Relaxed point defects in VMn4N5 (I4/mmm)

Each is one defect in a periodic cell, named by the atoms that it adds and removes. Nearby atoms may have rearranged, and its site needn't be the most stable one. Unless it was free, the lattice is the bulk crystal's, which may come from another functional.

One N vacancy (Mn40N49V10, net moment 0.4 μB), relaxed in r2SCAN:
99
Lattice="2.8703 -8.8229 0 8.8759 3.0293 0 -1.4881 -1.4881 10.536" pbc="T T T"
N 4.36 -7.333 0.005
V 2.894 -5.869 0
N 1.436 -4.41 0
V 5.871 -2.901 0.005
V 8.828 -2.872 -0.001
N 7.362 -1.41 0
V 2.954 0.023 0.002
V 5.898 0.051 0.008
N 4.438 1.512 0.001
N 2.871 -8.822 2.068
Mn 4.356 -7.336 2.11
Mn 7.309 -7.308 2.118
N 2.895 -5.869 2.111
N 5.838 -5.85 2.111
N 8.796 -5.82 2.113
Mn 1.434 -4.409 2.115
Mn 4.38 -4.385 2.112
Mn 7.341 -4.358 2.114
Mn 10.293 -4.34 2.108
N 2.916 -2.919 2.113
N 5.874 -2.899 2.112
N 8.832 -2.872 2.115
Mn 1.453 -1.454 2.106
Mn 4.408 -1.437 2.118
Mn 7.366 -1.408 2.115
N 2.951 0.026 2.112
N 5.905 0.053 2.12
N 8.85 0.079 2.111
Mn 7.388 1.542 2.105
Mn 2.87 -8.823 4.206
N 7.309 -7.309 4.234
Mn 2.895 -5.881 4.218
Mn 5.852 -5.844 4.211
Mn 8.809 -5.82 4.218
N 1.436 -4.41 4.232
N 4.385 -4.39 4.242
N 7.343 -4.35 4.244
Mn 2.92 -2.925 4.217
Mn 5.873 -2.898 4.205
Mn 8.826 -2.869 4.217
N 4.4 -1.447 4.244
N 7.361 -1.403 4.242
Mn 2.938 0.025 4.217
Mn 5.895 0.051 4.212
Mn 8.851 0.09 4.219
N 4.332 -7.359 4.276
N 10.306 -4.352 4.286
N 1.44 -1.441 4.286
N 7.417 1.57 4.291
Mn 1.393 -7.346 6.335
Mn 4.365 -7.326 6.342
Mn 7.308 -7.309 6.33
N 2.891 -5.922 6.308
N 5.873 -5.807 6.306
N 8.853 -5.808 6.31
Mn 1.436 -4.411 6.33
Mn 4.404 -4.397 6.332
Mn 7.346 -4.344 6.331
N -0.021 -2.898 6.31
N 2.95 -2.923 6.306
N 5.871 -2.896 6.302
N 8.796 -2.87 6.302
Mn 1.478 -1.476 6.335
Mn 4.398 -1.449 6.332
Mn 7.341 -1.396 6.331
N 2.895 0.014 6.307
N 5.872 0.012 6.306
Mn 7.383 1.535 6.342
Mn 2.872 -8.821 8.444
N 1.428 -7.378 8.394
N 4.344 -7.352 8.399
N 7.308 -7.309 8.427
Mn 2.892 -5.876 8.419
Mn 5.851 -5.843 8.428
Mn 8.799 -5.813 8.416
N 1.436 -4.412 8.425
N 4.382 -4.39 8.426
N 7.335 -4.354 8.424
Mn -0.02 -2.947 8.415
Mn 2.926 -2.93 8.42
Mn 5.872 -2.897 8.43
Mn 8.821 -2.864 8.417
N 1.444 -1.444 8.395
N 4.408 -1.44 8.43
N 7.364 -1.404 8.423
Mn 2.947 0.02 8.421
Mn 5.894 0.049 8.424
N 7.406 1.56 8.387
V 1.393 -10.298 10.517
V 4.348 -7.347 10.534
V 7.309 -7.31 10.53
N 2.894 -5.873 10.527
N 5.844 -5.851 10.528
N 8.796 -5.817 10.509
V 1.432 -4.409 10.528
N -0.024 -2.949 10.509
N 2.922 -2.924 10.529
V 7.361 -1.404 10.531
N 5.902 0.055 10.518
